Relaxed surfaces of TlBa2RhNb2O9 (P-3m1)

Miller indices refer to the conventional cell with roughly a = 5.7 Å, c = 7.0 Å. A slab's termination, or an adsorbate's site, needn't be the most stable one. Unless it was free, the lattice is the bulk crystal's, which may come from another functional.

A (10-12) slab (6 Ba, 6 Nb, 27 O, 3 Rh and 3 Tl atoms), relaxed in r2SCAN:
45
Lattice="5.7343 0 0 0 12.1561 0 0 0 24.3898" pbc="T T F"
O 2.804 10.641 7.254
O 2.804 5.486 8.464
Ba 5.67 5.484 8.454
Nb 2.802 11.77 8.604
O 1.277 0.653 8.834
O 4.325 0.657 8.836
Tl 2.802 8.149 8.983
Rh 5.67 2.021 9.392
O 5.671 8.041 9.407
O 1.358 3.423 9.724
O 4.249 3.425 9.725
Nb 2.803 4.638 10.123
O 2.803 10.739 10.219
Ba 5.67 10.756 10.351
O 1.352 6.081 10.742
O 4.255 6.082 10.742
O 5.67 1.289 11.193
Nb 5.67 7.446 11.173
Ba 2.803 1.447 11.39
O 1.33 8.75 11.781
O 4.276 8.75 11.78
O 2.803 4.041 12.195
Tl 5.67 4.041 12.195
Rh 2.803 10.119 12.195
O 1.33 11.488 12.609
O 4.276 11.488 12.61
Ba 2.803 6.635 13
Nb 5.67 0.636 13.217
O 5.67 6.793 13.196
O 1.352 2.001 13.648
O 4.255 2 13.648
Ba 5.67 9.482 14.038
O 2.803 9.499 14.171
Nb 2.803 3.443 14.267
O 1.358 4.659 14.666
O 4.249 4.657 14.665
O 5.671 0.041 14.983
Rh 5.67 6.061 14.998
Tl 2.802 12.089 15.407
O 1.277 7.429 15.555
O 4.325 7.425 15.553
Nb 2.802 8.468 15.785
O 2.804 2.596 15.926
Ba 5.67 2.598 15.936
O 2.804 9.597 17.136

A (10-12) slab with H added as an adsorbate (6 Ba, 1 H, 6 Nb, 27 O, 3 Rh and 3 Tl atoms, net moment 1 μB), relaxed in r2SCAN with the first 26 atoms held:
46
Lattice="5.7343 0 0 0 12.1561 0 0 0 24.3898" pbc="T T F"
O 2.804 10.641 6.004
O 2.804 5.486 7.214
Ba 5.67 5.484 7.204
Nb 2.802 11.77 7.354
O 1.277 0.653 7.584
O 4.325 0.657 7.586
Tl 2.802 8.149 7.733
Rh 5.67 2.021 8.142
O 5.671 8.041 8.157
O 1.358 3.423 8.474
O 4.249 3.425 8.475
Nb 2.803 4.638 8.873
O 2.803 10.739 8.969
Ba 5.67 10.756 9.101
O 1.352 6.081 9.492
O 4.255 6.082 9.492
O 5.67 1.289 9.943
Nb 5.67 7.446 9.923
Ba 2.803 1.447 10.14
O 1.33 8.75 10.531
O 4.276 8.75 10.53
O 2.803 4.041 10.945
Tl 5.67 4.041 10.945
Rh 2.803 10.119 10.945
O 1.33 11.488 11.359
O 4.276 11.488 11.36
Ba 2.803 6.704 11.75
O 5.67 6.801 11.83
Nb 5.669 0.576 11.984
O 1.386 1.983 12.462
O 4.222 1.983 12.459
Ba 5.67 9.352 12.79
Nb 2.802 3.484 12.854
O 2.802 9.478 12.94
O 1.397 4.617 13.408
O 4.208 4.617 13.408
O 5.67 -0.001 13.735
Rh 5.67 5.991 13.882
Tl 2.803 11.947 14.218
O 1.294 7.398 14.393
O 4.313 7.399 14.392
Ba 5.671 2.633 14.643
Nb 2.803 8.451 14.586
O 2.803 2.71 14.914
H 2.805 3.515 15.448
O 2.804 9.673 15.873

A (10-12) slab with H added as an adsorbate (6 Ba, 1 H, 6 Nb, 27 O, 3 Rh and 3 Tl atoms, net moment 1 μB), relaxed in r2SCAN with the first 26 atoms held:
46
Lattice="5.7343 0 0 0 12.1561 0 0 0 24.3898" pbc="T T F"
O 2.804 10.641 6.004
O 2.804 5.486 7.214
Ba 5.67 5.484 7.204
Nb 2.802 11.77 7.354
O 1.277 0.653 7.584
O 4.325 0.657 7.586
Tl 2.802 8.149 7.733
Rh 5.67 2.021 8.142
O 5.671 8.041 8.157
O 1.358 3.423 8.474
O 4.249 3.425 8.475
Nb 2.803 4.638 8.873
O 2.803 10.739 8.969
Ba 5.67 10.756 9.101
O 1.352 6.081 9.492
O 4.255 6.082 9.492
O 5.67 1.289 9.943
Nb 5.67 7.446 9.923
Ba 2.803 1.447 10.14
O 1.33 8.75 10.531
O 4.276 8.75 10.53
O 2.803 4.041 10.945
Tl 5.67 4.041 10.945
Rh 2.803 10.119 10.945
O 1.33 11.488 11.359
O 4.276 11.488 11.36
Ba 2.802 6.634 11.709
O 5.67 6.854 11.859
Nb 5.668 0.63 11.98
O 1.358 1.982 12.412
O 4.249 1.982 12.41
Ba 5.673 9.426 12.714
Nb 2.803 3.475 13.014
O 2.807 9.415 12.992
O 1.372 4.655 13.439
O 4.237 4.651 13.438
O 5.67 0.024 13.741
Rh 5.669 6.014 13.879
Tl 2.795 0.11 14.013
O 1.319 7.418 14.446
O 4.274 7.405 14.437
Nb 2.804 8.434 14.595
O 2.803 2.572 14.676
Ba 5.67 2.684 14.676
O 2.762 9.536 16.194
H 3.504 9.84 16.721

A (10-12) slab with H added as an adsorbate (6 Ba, 1 H, 6 Nb, 27 O, 3 Rh and 3 Tl atoms, net moment 0.5 μB), relaxed in r2SCAN with the first 26 atoms held:
46
Lattice="5.7343 0 0 0 12.1561 0 0 0 24.3898" pbc="T T F"
O 2.804 10.641 6.004
O 2.804 5.486 7.214
Ba 5.67 5.484 7.204
Nb 2.802 11.77 7.354
O 1.277 0.653 7.584
O 4.325 0.657 7.586
Tl 2.802 8.149 7.733
Rh 5.67 2.021 8.142
O 5.671 8.041 8.157
O 1.358 3.423 8.474
O 4.249 3.425 8.475
Nb 2.803 4.638 8.873
O 2.803 10.739 8.969
Ba 5.67 10.756 9.101
O 1.352 6.081 9.492
O 4.255 6.082 9.492
O 5.67 1.289 9.943
Nb 5.67 7.446 9.923
Ba 2.803 1.447 10.14
O 1.33 8.75 10.531
O 4.276 8.75 10.53
O 2.803 4.041 10.945
Tl 5.67 4.041 10.945
Rh 2.803 10.119 10.945
O 1.33 11.488 11.359
O 4.276 11.488 11.36
Ba 2.802 6.633 11.745
O 5.67 6.755 11.845
Nb 5.669 0.612 12.01
O 1.351 2 12.402
O 4.255 2 12.402
Ba 5.671 9.395 12.776
O 2.803 9.461 12.928
Nb 2.803 3.41 13.007
O 1.348 4.649 13.374
O 4.257 4.649 13.374
O 5.671 0.022 13.754
Rh 5.67 5.978 13.878
Tl 2.801 12.05 14.208
O 1.288 7.372 14.339
O 4.32 7.372 14.34
Nb 2.804 8.426 14.555
O 2.804 2.607 14.679
Ba 5.67 2.704 14.742
H 5.67 5.47 15.348
O 2.802 9.593 15.873

A (10-12) slab (6 Ba, 6 Nb, 27 O, 3 Rh and 3 Tl atoms), relaxed in HSE06+D4 with the first 26 atoms held:
45
Lattice="5.7343 0 0 0 12.1561 0 0 0 24.3898" pbc="T T F"
O 2.804 10.641 6.004
O 2.804 5.486 7.214
Ba 5.67 5.484 7.204
Nb 2.802 11.77 7.354
O 1.277 0.653 7.584
O 4.325 0.657 7.586
Tl 2.802 8.149 7.733
Rh 5.67 2.021 8.142
O 5.671 8.041 8.157
O 1.358 3.423 8.474
O 4.249 3.425 8.475
Nb 2.803 4.638 8.873
O 2.803 10.739 8.969
Ba 5.67 10.756 9.101
O 1.352 6.081 9.492
O 4.255 6.082 9.492
O 5.67 1.289 9.943
Nb 5.67 7.446 9.923
Ba 2.803 1.447 10.14
O 1.33 8.75 10.531
O 4.276 8.75 10.53
O 2.803 4.041 10.945
Tl 5.67 4.041 10.945
Rh 2.803 10.119 10.945
O 1.33 11.488 11.359
O 4.276 11.488 11.36
Ba 2.803 6.637 11.705
Nb 5.67 0.635 11.942
O 5.67 6.783 11.903
O 1.349 1.998 12.364
O 4.258 1.999 12.365
Ba 5.67 9.485 12.747
O 2.803 9.497 12.898
Nb 2.803 3.455 12.983
O 1.36 4.652 13.374
O 4.244 4.655 13.374
O 5.671 0.063 13.696
Rh 5.67 6.058 13.687
Tl 2.803 12.098 14.116
O 1.286 7.413 14.219
O 4.323 7.416 14.221
Nb 2.803 8.44 14.476
O 2.804 2.61 14.622
Ba 5.67 2.604 14.618
O 2.802 9.527 15.839

A (10-12) slab with H added as an adsorbate (6 Ba, 1 H, 6 Nb, 27 O, 3 Rh and 3 Tl atoms, net moment 1 μB), relaxed in HSE06+D4 with the first 26 atoms held:
46
Lattice="5.7343 0 0 0 12.1561 0 0 0 24.3898" pbc="T T F"
O 2.804 10.641 6.004
O 2.804 5.486 7.214
Ba 5.67 5.484 7.204
Nb 2.802 11.77 7.354
O 1.277 0.653 7.584
O 4.325 0.657 7.586
Tl 2.802 8.149 7.733
Rh 5.67 2.021 8.142
O 5.671 8.041 8.157
O 1.358 3.423 8.474
O 4.249 3.425 8.475
Nb 2.803 4.638 8.873
O 2.803 10.739 8.969
Ba 5.67 10.756 9.101
O 1.352 6.081 9.492
O 4.255 6.082 9.492
O 5.67 1.289 9.943
Nb 5.67 7.446 9.923
Ba 2.803 1.447 10.14
O 1.33 8.75 10.531
O 4.276 8.75 10.53
O 2.803 4.041 10.945
Tl 5.67 4.041 10.945
Rh 2.803 10.119 10.945
O 1.33 11.488 11.359
O 4.276 11.488 11.36
Ba 2.803 6.705 11.708
O 5.67 6.805 11.787
Nb 5.67 0.568 11.956
O 1.388 1.983 12.421
O 4.22 1.983 12.421
Nb 2.803 3.48 12.827
Ba 5.669 9.335 12.752
O 2.802 9.467 12.909
O 1.408 4.592 13.384
O 4.199 4.592 13.383
O 5.67 0.03 13.699
Rh 5.67 5.985 13.836
Tl 2.802 11.939 14.189
O 1.299 7.392 14.328
O 4.303 7.39 14.326
Nb 2.802 8.43 14.531
Ba 5.67 2.629 14.575
O 2.804 2.686 14.861
H 2.804 3.473 15.415
O 2.804 9.625 15.824
